Relaxed structures from a DFT study of Mo substituting for Ru at the Σ5 (310)[001] symmetric tilt grain boundary in CsCl-type RuAl

They can include metastable forms and reference structures, such as a clean host or a free molecule. Learned potentials proposed many of the starting structures, and made any amorphous part.

A periodic cell (Al78MoRu77), relaxed in r2SCAN with the first 24 atoms held:
156
Lattice="8.9491 0 0 0 9.4332 0 0 0 25.0331" pbc="T T T"
Ru 1.492 8.683 0.612
Ru 4.475 8.683 0.612
Ru 7.458 8.683 0.612
Al 0 4.099 0.861
Al 2.983 4.099 0.861
Al 5.966 4.099 0.861
Ru 1.492 5.923 1.692
Ru 4.475 5.923 1.692
Ru 7.458 5.923 1.692
Al 0 0.98 1.961
Al 2.983 0.98 1.961
Al 5.966 0.98 1.961
Al 0 8.631 23.527
Al 2.983 8.631 23.527
Al 5.966 8.631 23.527
Ru 1.492 3.82 23.87
Ru 4.475 3.82 23.87
Ru 7.458 3.82 23.87
Al 0 1.786 24.472
Al 2.983 1.786 24.472
Al 5.966 1.786 24.472
Ru 0 6.539 24.729
Ru 2.983 6.539 24.729
Ru 5.966 6.539 24.729
Ru 4.475 2.959 2.54
Ru 7.458 2.959 2.54
Ru 1.492 2.961 2.552
Al 5.966 7.75 2.635
Al 0.004 7.751 2.636
Al 2.98 7.751 2.636
Al 0.005 4.812 3.619
Al 2.978 4.812 3.619
Al 5.966 4.824 3.599
Ru 1.492 0.11 3.691
Ru 4.474 0.103 3.684
Ru 7.458 0.103 3.684
Al 0.001 2.031 4.541
Al 2.984 2.032 4.541
Al 5.966 2.027 4.532
Ru 1.491 6.716 4.497
Ru 4.468 6.718 4.485
Ru 7.463 6.718 4.485
Ru 1.492 3.878 5.498
Ru 4.49 3.885 5.46
Ru 7.443 3.884 5.46
Al 5.966 8.541 5.542
Al 0.008 8.555 5.549
Al 2.977 8.555 5.549
Ru 4.484 1.029 6.425
Ru 7.45 1.027 6.426
Al 0.008 5.78 6.378
Al 2.976 5.781 6.379
Al 5.967 5.807 6.358
Ru 1.493 1.057 6.471
Al 3.07 2.899 7.296
Al 8.864 2.898 7.296
Al 5.967 2.893 7.378
Ru 1.492 7.596 7.414
Ru 4.467 7.624 7.404
Ru 7.467 7.625 7.404
Ru 4.486 4.843 8.234
Ru 7.449 4.843 8.234
Al 0.007 0.105 8.298
Al 2.98 0.103 8.297
Al 5.967 0.113 8.295
Ru 1.492 4.633 8.332
Ru 4.432 1.988 9.336
Ru 7.503 1.989 9.336
Al 0.022 6.622 9.282
Al 2.963 6.622 9.281
Al 5.968 6.634 9.291
Mo 1.494 2.226 9.448
Al 5.968 3.96 10.015
Al 3.188 4.064 10.12
Al 8.747 4.064 10.12
Ru 1.493 8.521 10.178
Ru 4.479 8.489 10.178
Ru 7.457 8.489 10.178
Al 5.968 0.83 10.993
Al 3.036 0.765 11.063
Al 8.9 0.765 11.062
Ru 1.493 5.601 11.321
Ru 4.501 5.705 11.383
Ru 7.434 5.706 11.383
Al 0.032 7.652 11.963
Al 2.955 7.652 11.963
Al 5.967 7.731 11.992
Ru 0.102 2.869 12.208
Ru 2.881 2.869 12.207
Ru 5.967 2.907 12.207
Ru 1.494 0.688 13.131
Ru 4.491 0.748 13.144
Ru 7.446 0.748 13.144
Al 0.024 5.322 13.373
Al 2.963 5.322 13.373
Al 5.968 5.333 13.393
Ru 4.464 3.502 14.203
Ru 7.47 3.502 14.203
Ru 1.493 3.489 14.262
Al 2.994 8.437 14.491
Al 5.968 8.448 14.504
Al 8.942 8.437 14.491
Ru 1.494 6.462 15.08
Ru 4.472 6.464 15.056
Ru 7.464 6.464 15.056
Al 2.995 1.665 15.158
Al 5.968 1.687 15.163
Al 8.941 1.666 15.158
Al 2.993 4.62 16.15
Al 5.968 4.607 16.13
Al 8.942 4.62 16.15
Ru 1.494 9.322 16.208
Ru 4.477 9.323 16.218
Ru 7.459 9.323 16.217
Ru 1.493 2.709 17.01
Ru 4.476 2.71 17.012
Ru 7.46 2.71 17.012
Al 0 7.393 17.064
Al 2.986 7.393 17.064
Al 5.968 7.389 17.058
Ru 1.493 5.553 18.013
Ru 4.48 5.553 18.008
Ru 7.455 5.553 18.008
Al 0.003 0.876 18.073
Al 2.983 0.876 18.073
Al 5.967 0.879 18.074
Al 0.001 3.634 18.892
Al 2.984 3.634 18.892
Al 5.967 3.633 18.892
Ru 1.492 8.385 18.951
Ru 4.476 8.386 18.952
Ru 7.457 8.386 18.951
Ru 1.492 1.806 19.933
Ru 4.474 1.806 19.932
Ru 7.458 1.806 19.932
Al 2.985 6.538 19.91
Al 5.967 6.539 19.913
Al 8.948 6.538 19.91
Ru 1.492 4.605 20.762
Ru 4.475 4.606 20.762
Ru 7.458 4.606 20.762
Al 0 9.314 20.82
Al 2.984 9.314 20.82
Al 5.966 9.315 20.821
Al 0 2.825 21.82
Al 2.984 2.825 21.82
Al 5.966 2.825 21.819
Ru 1.492 7.447 21.869
Ru 4.474 7.446 21.872
Ru 7.458 7.446 21.872
Al 0.001 5.486 22.532
Al 2.983 5.486 22.532
Al 5.966 5.486 22.533
Ru 1.492 0.952 22.7
Ru 4.475 0.952 22.701
Ru 7.458 0.952 22.701

A periodic cell (Al78MoRu77), relaxed in r2SCAN with the first 24 atoms held:
156
Lattice="8.9491 0 0 0 9.4332 0 0 0 25.0331" pbc="T T T"
Ru 1.492 8.683 0.612
Ru 4.475 8.683 0.612
Ru 7.458 8.683 0.612
Al 0 4.099 0.861
Al 2.983 4.099 0.861
Al 5.966 4.099 0.861
Ru 1.492 5.923 1.692
Ru 4.475 5.923 1.692
Ru 7.458 5.923 1.692
Al 0 0.98 1.961
Al 2.983 0.98 1.961
Al 5.966 0.98 1.961
Al 0 8.631 23.527
Al 2.983 8.631 23.527
Al 5.966 8.631 23.527
Ru 1.492 3.82 23.87
Ru 4.475 3.82 23.87
Ru 7.458 3.82 23.87
Al 0 1.786 24.472
Al 2.983 1.786 24.472
Al 5.966 1.786 24.472
Ru 0 6.539 24.729
Ru 2.983 6.539 24.729
Ru 5.966 6.539 24.729
Ru 1.492 2.959 2.536
Ru 4.473 2.96 2.533
Ru 7.459 2.96 2.532
Al 0.001 7.75 2.633
Al 2.982 7.75 2.633
Al 5.966 7.748 2.637
Al 0.001 4.807 3.62
Al 2.982 4.808 3.62
Al 5.967 4.816 3.62
Ru 1.492 0.096 3.682
Ru 4.476 0.103 3.682
Ru 7.457 0.104 3.682
Al 0.012 2.034 4.533
Al 2.972 2.034 4.532
Al 5.966 2.056 4.5
Ru 1.492 6.719 4.512
Ru 4.464 6.715 4.486
Ru 7.468 6.715 4.487
Ru 1.492 3.875 5.482
Ru 4.474 3.876 5.482
Ru 7.459 3.875 5.483
Al 5.966 8.534 5.546
Al 2.989 8.558 5.548
Al 8.944 8.558 5.547
Ru 1.492 1.021 6.435
Ru 4.498 1.058 6.385
Ru 7.435 1.058 6.385
Al 0 5.785 6.385
Al 2.985 5.786 6.385
Al 5.966 5.804 6.367
Al 0.017 2.894 7.379
Al 2.969 2.895 7.379
Al 5.967 2.868 7.376
Ru 4.462 7.62 7.402
Ru 7.472 7.619 7.401
Ru 1.492 7.698 7.614
Al 3.119 0.222 8.238
Al 8.815 0.221 8.237
Ru 4.497 4.773 8.229
Ru 7.438 4.773 8.228
Al 5.967 0.097 8.292
Ru 1.493 4.842 8.259
Al 3.142 6.481 9.327
Al 8.792 6.481 9.327
Al 5.967 6.607 9.277
Ru 1.493 1.944 9.353
Ru 4.496 1.988 9.365
Ru 7.44 1.988 9.365
Mo 1.493 8.379 9.895
Al 0.013 3.911 10.017
Al 2.973 3.911 10.018
Al 5.968 3.941 10.033
Ru 4.458 8.476 10.204
Ru 7.476 8.476 10.204
Al 0.005 0.803 11.016
Al 2.981 0.803 11.017
Al 5.968 0.791 11.029
Ru 1.493 5.67 11.328
Ru 4.483 5.585 11.366
Ru 7.451 5.585 11.366
Al 2.99 7.645 11.982
Al 5.967 7.63 11.966
Al 8.944 7.645 11.981
Ru 2.984 2.892 12.226
Ru 5.965 2.888 12.226
Ru 8.947 2.892 12.226
Ru 1.493 0.748 13.144
Ru 4.474 0.742 13.142
Ru 7.463 0.743 13.142
Al 0.014 5.335 13.386
Al 2.972 5.334 13.386
Al 5.968 5.334 13.404
Ru 1.492 3.507 14.227
Ru 4.474 3.509 14.224
Ru 7.46 3.509 14.223
Al 0.005 8.449 14.491
Al 2.981 8.449 14.491
Al 5.968 8.446 14.486
Ru 1.493 6.47 15.084
Ru 4.472 6.473 15.072
Ru 7.463 6.473 15.073
Al 0 1.678 15.162
Al 2.986 1.678 15.162
Al 5.968 1.677 15.156
Al 0 4.621 16.151
Al 2.985 4.621 16.151
Al 5.968 4.624 16.151
Ru 1.493 9.327 16.216
Ru 4.477 9.326 16.212
Ru 7.459 9.326 16.212
Ru 1.493 2.713 17.013
Ru 4.477 2.714 17.011
Ru 7.458 2.714 17.011
Al 0 7.398 17.067
Al 2.985 7.398 17.067
Al 5.968 7.398 17.064
Ru 1.493 5.557 18.018
Ru 4.476 5.557 18.017
Ru 7.459 5.557 18.017
Al 0 0.879 18.073
Al 2.985 0.879 18.073
Al 5.967 0.879 18.072
Al 0 3.635 18.894
Al 2.984 3.635 18.894
Al 5.967 3.635 18.894
Ru 1.492 8.389 18.954
Ru 4.476 8.389 18.954
Ru 7.458 8.389 18.954
Ru 1.492 1.807 19.933
Ru 4.475 1.807 19.933
Ru 7.458 1.807 19.933
Al 0 6.542 19.915
Al 2.984 6.541 19.915
Al 5.967 6.541 19.915
Ru 1.492 4.606 20.764
Ru 4.475 4.606 20.764
Ru 7.458 4.607 20.764
Al 0 9.316 20.822
Al 2.984 9.316 20.822
Al 5.966 9.316 20.822
Al 0 2.826 21.82
Al 2.983 2.826 21.82
Al 5.966 2.826 21.82
Ru 1.492 7.447 21.873
Ru 4.475 7.447 21.873
Ru 7.458 7.447 21.873
Al 0 5.486 22.534
Al 2.983 5.486 22.534
Al 5.966 5.486 22.534
Ru 1.492 0.953 22.702
Ru 4.475 0.952 22.701
Ru 7.458 0.952 22.702

A periodic cell (Al78MoRu77, net moment 1 μB), relaxed in r2SCAN with the first 24 atoms held:
156
Lattice="8.9491 0 0 0 9.4332 0 0 0 25.0331" pbc="T T T"
Ru 1.492 8.683 0.612
Ru 4.475 8.683 0.612
Ru 7.458 8.683 0.612
Al 0 4.099 0.861
Al 2.983 4.099 0.861
Al 5.966 4.099 0.861
Ru 1.492 5.923 1.692
Ru 4.475 5.923 1.692
Ru 7.458 5.923 1.692
Al 0 0.98 1.961
Al 2.983 0.98 1.961
Al 5.966 0.98 1.961
Al 0 8.631 23.527
Al 2.983 8.631 23.527
Al 5.966 8.631 23.527
Ru 1.492 3.82 23.87
Ru 4.475 3.82 23.87
Ru 7.458 3.82 23.87
Al 0 1.786 24.472
Al 2.983 1.786 24.472
Al 5.966 1.786 24.472
Ru 0 6.539 24.729
Ru 2.983 6.539 24.729
Ru 5.966 6.539 24.729
Ru 1.492 2.959 2.538
Ru 4.475 2.96 2.539
Ru 7.458 2.96 2.54
Al 0 7.751 2.63
Al 2.983 7.751 2.63
Al 5.966 7.751 2.631
Al 0.001 4.812 3.616
Al 2.982 4.812 3.616
Al 5.966 4.812 3.618
Ru 1.492 0.104 3.683
Ru 4.475 0.104 3.683
Ru 7.458 0.104 3.683
Al 0.001 2.036 4.531
Al 2.983 2.036 4.531
Al 5.967 2.037 4.531
Ru 1.491 6.719 4.483
Ru 4.474 6.719 4.484
Ru 7.458 6.719 4.484
Ru 1.492 3.879 5.481
Ru 4.473 3.88 5.48
Ru 7.461 3.88 5.48
Al 0.001 8.557 5.542
Al 2.983 8.557 5.542
Al 5.966 8.555 5.542
Ru 1.493 1.05 6.42
Ru 4.475 1.049 6.417
Ru 7.46 1.049 6.417
Al 0.003 5.796 6.369
Al 2.982 5.796 6.369
Al 5.967 5.796 6.369
Al 0.008 2.901 7.382
Al 2.979 2.901 7.382
Al 5.968 2.912 7.363
Ru 1.493 7.63 7.405
Ru 4.472 7.629 7.399
Ru 7.462 7.628 7.4
Ru 1.494 4.83 8.245
Ru 4.472 4.833 8.241
Ru 7.465 4.833 8.241
Al 0.007 0.121 8.28
Al 2.98 0.121 8.281
Al 5.968 0.119 8.277
Ru 4.493 2.005 9.31
Ru 7.444 2.005 9.31
Al 0.012 6.619 9.299
Al 2.975 6.619 9.298
Al 5.968 6.608 9.285
Ru 1.494 1.999 9.351
Al -0.001 3.954 10.029
Al 2.988 3.954 10.029
Al 5.968 3.967 10.02
Ru 1.494 8.513 10.191
Ru 4.488 8.48 10.157
Ru 7.449 8.48 10.157
Al 3.057 0.824 10.927
Al 8.881 0.824 10.927
Al 5.969 0.819 10.988
Ru 1.494 5.623 11.344
Ru 4.475 5.659 11.339
Ru 7.461 5.659 11.34
Al 0.004 7.69 11.966
Al 2.983 7.689 11.966
Al 5.968 7.675 11.957
Ru 0.042 2.854 12.227
Ru 2.942 2.854 12.227
Ru 5.966 2.892 12.206
Ru 4.466 0.706 13.123
Ru 7.472 0.706 13.123
Mo 1.494 0.756 13.064
Al 2.99 5.333 13.371
Al 5.967 5.332 13.364
Al 8.947 5.333 13.371
Ru 1.493 3.502 14.236
Ru 4.476 3.496 14.207
Ru 7.459 3.496 14.206
Al 3.023 8.418 14.501
Al 5.968 8.425 14.491
Al 8.913 8.418 14.501
Ru 4.484 6.441 15.081
Ru 7.453 6.441 15.08
Ru 1.494 6.47 15.064
Al 3.004 1.685 15.194
Al 5.968 1.671 15.156
Al 8.931 1.685 15.194
Al 0.001 4.611 16.149
Al 2.985 4.611 16.149
Al 5.968 4.598 16.146
Ru 1.494 9.334 16.185
Ru 4.486 9.316 16.221
Ru 7.451 9.315 16.221
Ru 1.493 2.71 17.025
Ru 4.479 2.706 17.022
Ru 7.457 2.706 17.021
Al 0.007 7.394 17.066
Al 2.979 7.394 17.066
Al 5.968 7.383 17.07
Ru 4.475 5.548 18.015
Ru 7.46 5.548 18.014
Ru 1.493 5.55 18.012
Al 0.005 0.866 18.071
Al 2.981 0.867 18.072
Al 5.968 0.872 18.08
Al 0.001 3.632 18.899
Al 2.983 3.632 18.899
Al 5.967 3.632 18.902
Ru 1.492 8.382 18.955
Ru 4.474 8.381 18.956
Ru 7.46 8.382 18.956
Ru 1.492 1.801 19.934
Ru 4.473 1.801 19.934
Ru 7.46 1.801 19.934
Al 0.001 6.534 19.913
Al 2.983 6.534 19.913
Al 5.967 6.535 19.913
Ru 1.492 4.604 20.766
Ru 4.475 4.603 20.767
Ru 7.458 4.604 20.767
Al 0.001 9.312 20.823
Al 2.983 9.312 20.823
Al 5.966 9.313 20.822
Al 0.002 2.823 21.82
Al 2.982 2.823 21.82
Al 5.966 2.822 21.819
Ru 1.492 7.444 21.874
Ru 4.475 7.445 21.873
Ru 7.457 7.445 21.873
Al 0 5.485 22.535
Al 2.983 5.485 22.535
Al 5.966 5.485 22.535
Ru 1.492 0.951 22.703
Ru 4.475 0.951 22.702
Ru 7.457 0.951 22.702

A slab (Al78MoRu77, net moment 3 μB), relaxed in r2SCAN with the first 24 atoms held:
156
Lattice="8.9491 0 0 0 9.4332 0 0 0 37.64" pbc="T T F"
Al 0.002 8.624 17.707
Al 2.985 8.624 17.707
Al 5.968 8.624 17.707
Ru 1.493 3.805 18.046
Ru 4.476 3.805 18.046
Ru 7.459 3.805 18.046
Al 0.002 1.776 18.647
Al 2.985 1.776 18.647
Al 5.968 1.776 18.647
Ru 0.002 6.536 18.913
Ru 2.985 6.536 18.913
Ru 5.968 6.536 18.913
Ru 1.493 8.679 19.827
Ru 4.476 8.679 19.827
Ru 7.459 8.679 19.827
Al 0.002 4.094 20.071
Al 2.985 4.094 20.071
Al 5.968 4.094 20.071
Ru 1.493 5.921 20.908
Ru 4.476 5.921 20.908
Ru 7.459 5.921 20.908
Al 0.002 0.979 21.171
Al 2.985 0.979 21.171
Al 5.968 0.979 21.171
Mo 0.004 2.616 6.547
Ru 3.044 2.747 6.474
Ru 5.911 2.746 6.474
Ru 1.501 0.934 7.473
Ru 4.478 0.944 7.485
Ru 7.457 0.934 7.472
Al 0.003 5.447 7.618
Al 2.999 5.384 7.595
Al 5.955 5.384 7.596
Ru 1.475 3.575 8.362
Ru 4.477 3.552 8.406
Ru 7.481 3.576 8.361
Al 0.003 8.398 8.428
Al 3.011 8.398 8.436
Al 5.943 8.398 8.435
Ru 1.506 6.49 9.238
Ru 4.477 6.478 9.246
Ru 7.449 6.491 9.238
Al 0.003 1.709 9.433
Al 2.984 1.709 9.434
Al 5.97 1.709 9.434
Al 0.003 4.642 10.329
Al 2.987 4.636 10.337
Al 5.967 4.636 10.337
Ru 1.493 9.281 10.313
Ru 4.478 9.282 10.328
Ru 7.462 9.281 10.313
Ru 1.492 2.73 11.215
Ru 4.477 2.728 11.225
Ru 7.462 2.73 11.214
Al 0.003 7.403 11.21
Al 2.985 7.406 11.22
Al 5.97 7.406 11.22
Al 0.002 0.843 12.196
Al 2.982 0.843 12.198
Al 5.972 0.843 12.198
Ru 1.493 5.554 12.195
Ru 4.477 5.556 12.202
Ru 7.46 5.554 12.195
Al 0.002 3.639 13.095
Al 2.983 3.638 13.097
Al 5.969 3.638 13.097
Ru 1.491 8.379 13.119
Ru 4.477 8.38 13.122
Ru 7.462 8.379 13.119
Ru 1.492 1.785 14.086
Ru 4.476 1.784 14.087
Ru 7.46 1.785 14.086
Al 0.002 6.531 14.091
Al 2.983 6.533 14.092
Al 5.969 6.533 14.092
Ru 1.493 4.601 14.955
Ru 4.476 4.6 14.954
Ru 7.459 4.601 14.954
Al 0.002 9.308 14.995
Al 2.983 9.308 14.994
Al 5.97 9.307 14.994
Al 0.002 2.809 15.985
Al 2.985 2.809 15.984
Al 5.968 2.809 15.984
Ru 1.493 7.439 16.047
Ru 4.476 7.44 16.048
Ru 7.459 7.439 16.047
Al 0.001 5.48 16.72
Al 2.985 5.479 16.72
Al 5.968 5.479 16.72
Ru 1.494 0.942 16.873
Ru 4.476 0.942 16.873
Ru 7.459 0.942 16.873
Ru 1.493 2.96 21.758
Ru 4.476 2.96 21.758
Ru 7.459 2.96 21.758
Al 0.001 7.744 21.859
Al 2.985 7.744 21.859
Al 5.968 7.744 21.859
Al 0.002 4.818 22.831
Al 2.985 4.818 22.831
Al 5.968 4.818 22.831
Ru 1.493 0.104 22.896
Ru 4.476 0.104 22.896
Ru 7.459 0.104 22.896
Ru 1.493 6.716 23.721
Ru 4.476 6.716 23.721
Ru 7.459 6.716 23.721
Al 0.002 2.025 23.753
Al 2.985 2.025 23.753
Al 5.968 2.025 23.753
Ru 1.494 3.871 24.693
Ru 4.477 3.871 24.693
Ru 7.46 3.871 24.693
Al 0.002 8.561 24.753
Al 2.985 8.561 24.753
Al 5.968 8.561 24.753
Al 0.003 5.782 25.607
Al 2.986 5.782 25.607
Al 5.969 5.782 25.607
Ru 1.494 1.042 25.653
Ru 4.477 1.042 25.653
Ru 7.46 1.042 25.653
Al 0.003 2.914 26.589
Al 2.986 2.914 26.589
Al 5.969 2.914 26.589
Ru 1.494 7.639 26.611
Ru 4.477 7.639 26.611
Ru 7.46 7.639 26.611
Al 0.004 0.091 27.541
Al 2.987 0.091 27.541
Al 5.97 0.091 27.541
Ru 1.495 4.809 27.464
Ru 4.478 4.809 27.464
Ru 7.461 4.809 27.464
Ru 1.496 2.013 28.548
Ru 4.479 2.013 28.548
Ru 7.462 2.013 28.548
Al 0.003 6.653 28.464
Al 2.986 6.653 28.464
Al 5.969 6.653 28.464
Al 0.003 3.894 29.334
Al 2.986 3.894 29.334
Al 5.969 3.894 29.334
Ru 1.495 8.554 29.495
Ru 4.478 8.554 29.495
Ru 7.461 8.554 29.495
Al 0.003 0.944 30.169
Al 2.986 0.944 30.169
Al 5.969 0.944 30.169
Ru 1.496 5.667 30.341
Ru 4.479 5.667 30.341
Ru 7.462 5.667 30.341
Al 0.003 7.44 31.14
Al 2.986 7.44 31.14
Al 5.969 7.44 31.14

A slab (Al78MoRu77, net moment 2.4 μB), relaxed in r2SCAN with the first 24 atoms held:
156
Lattice="8.9491 0 0 0 9.4332 0 0 0 37.64" pbc="T T F"
Al 0.002 8.624 17.707
Al 2.985 8.624 17.707
Al 5.968 8.624 17.707
Ru 1.493 3.805 18.046
Ru 4.476 3.805 18.046
Ru 7.459 3.805 18.046
Al 0.002 1.776 18.647
Al 2.985 1.776 18.647
Al 5.968 1.776 18.647
Ru 0.002 6.536 18.913
Ru 2.985 6.536 18.913
Ru 5.968 6.536 18.913
Ru 1.493 8.679 19.827
Ru 4.476 8.679 19.827
Ru 7.459 8.679 19.827
Al 0.002 4.094 20.071
Al 2.985 4.094 20.071
Al 5.968 4.094 20.071
Ru 1.493 5.921 20.908
Ru 4.476 5.921 20.908
Ru 7.459 5.921 20.908
Al 0.002 0.979 21.171
Al 2.985 0.979 21.171
Al 5.968 0.979 21.171
Ru 0.025 2.736 6.436
Ru 2.965 2.739 6.436
Ru 5.969 2.737 6.462
Mo 1.496 1.034 7.255
Ru 4.481 0.958 7.499
Ru 7.458 0.958 7.499
Al 5.968 5.342 7.591
Al -0.001 5.391 7.624
Al 2.989 5.391 7.623
Ru 1.494 3.547 8.38
Ru 4.463 3.527 8.382
Ru 7.474 3.527 8.382
Al 3.051 8.393 8.426
Al 5.968 8.411 8.425
Al 8.888 8.392 8.424
Ru 1.495 6.513 9.228
Ru 4.493 6.468 9.24
Ru 7.445 6.469 9.239
Al 2.997 1.713 9.453
Al 5.969 1.705 9.454
Al 8.939 1.713 9.453
Al 0.01 4.641 10.333
Al 2.978 4.641 10.333
Al 5.969 4.622 10.331
Ru 1.494 9.293 10.26
Ru 4.482 9.278 10.324
Ru 7.456 9.278 10.324
Ru 1.494 2.73 11.224
Ru 4.476 2.733 11.234
Ru 7.46 2.733 11.234
Al 0.001 7.408 11.209
Al 2.987 7.408 11.209
Al 5.969 7.398 11.22
Al 0.009 0.837 12.19
Al 2.978 0.837 12.189
Al 5.969 0.841 12.202
Ru 1.494 5.561 12.194
Ru 4.474 5.553 12.197
Ru 7.462 5.553 12.198
Al 0.007 3.64 13.101
Al 2.979 3.64 13.101
Al 5.968 3.641 13.106
Ru 1.494 8.38 13.112
Ru 4.475 8.379 13.12
Ru 7.461 8.378 13.12
Ru 1.494 1.781 14.086
Ru 4.473 1.782 14.085
Ru 7.462 1.782 14.086
Al 0.002 6.534 14.09
Al 2.985 6.534 14.09
Al 5.968 6.532 14.091
Ru 1.493 4.602 14.957
Ru 4.475 4.601 14.956
Ru 7.46 4.601 14.956
Al 0.003 9.305 14.993
Al 2.984 9.305 14.993
Al 5.968 9.307 14.994
Al 0.003 2.809 15.984
Al 2.984 2.808 15.984
Al 5.968 2.808 15.982
Ru 1.493 7.44 16.044
Ru 4.477 7.439 16.049
Ru 7.459 7.439 16.048
Al 0.002 5.48 16.721
Al 2.984 5.48 16.721
Al 5.968 5.479 16.721
Ru 1.493 0.942 16.873
Ru 4.476 0.942 16.872
Ru 7.46 0.942 16.872
Ru 1.493 2.959 21.758
Ru 4.476 2.96 21.758
Ru 7.46 2.959 21.758
Al 0.001 7.744 21.859
Al 2.985 7.744 21.859
Al 5.968 7.744 21.859
Al 0.002 4.818 22.831
Al 2.985 4.818 22.831
Al 5.968 4.818 22.831
Ru 1.493 0.104 22.896
Ru 4.476 0.104 22.896
Ru 7.459 0.104 22.896
Ru 1.493 6.716 23.721
Ru 4.476 6.716 23.721
Ru 7.459 6.716 23.721
Al 0.002 2.025 23.753
Al 2.985 2.025 23.753
Al 5.968 2.025 23.753
Ru 1.494 3.871 24.693
Ru 4.477 3.871 24.693
Ru 7.46 3.871 24.693
Al 0.002 8.561 24.753
Al 2.985 8.561 24.753
Al 5.968 8.561 24.753
Al 0.003 5.782 25.607
Al 2.986 5.782 25.607
Al 5.969 5.782 25.607
Ru 1.494 1.042 25.653
Ru 4.477 1.042 25.653
Ru 7.46 1.042 25.653
Al 0.003 2.914 26.589
Al 2.986 2.914 26.589
Al 5.969 2.914 26.589
Ru 1.494 7.639 26.611
Ru 4.477 7.639 26.611
Ru 7.46 7.639 26.611
Al 0.004 0.091 27.541
Al 2.987 0.091 27.541
Al 5.97 0.091 27.541
Ru 1.495 4.809 27.464
Ru 4.478 4.809 27.464
Ru 7.461 4.809 27.464
Ru 1.496 2.013 28.548
Ru 4.479 2.013 28.548
Ru 7.462 2.013 28.548
Al 0.003 6.653 28.464
Al 2.986 6.653 28.464
Al 5.969 6.653 28.464
Al 0.004 3.894 29.334
Al 2.986 3.894 29.334
Al 5.97 3.894 29.334
Ru 1.495 8.554 29.495
Ru 4.478 8.554 29.495
Ru 7.462 8.554 29.495
Al 0.003 0.944 30.169
Al 2.986 0.944 30.169
Al 5.969 0.944 30.169
Ru 1.496 5.667 30.341
Ru 4.479 5.667 30.341
Ru 7.462 5.667 30.341
Al 0.003 7.441 31.14
Al 2.986 7.441 31.14
Al 5.969 7.441 31.14
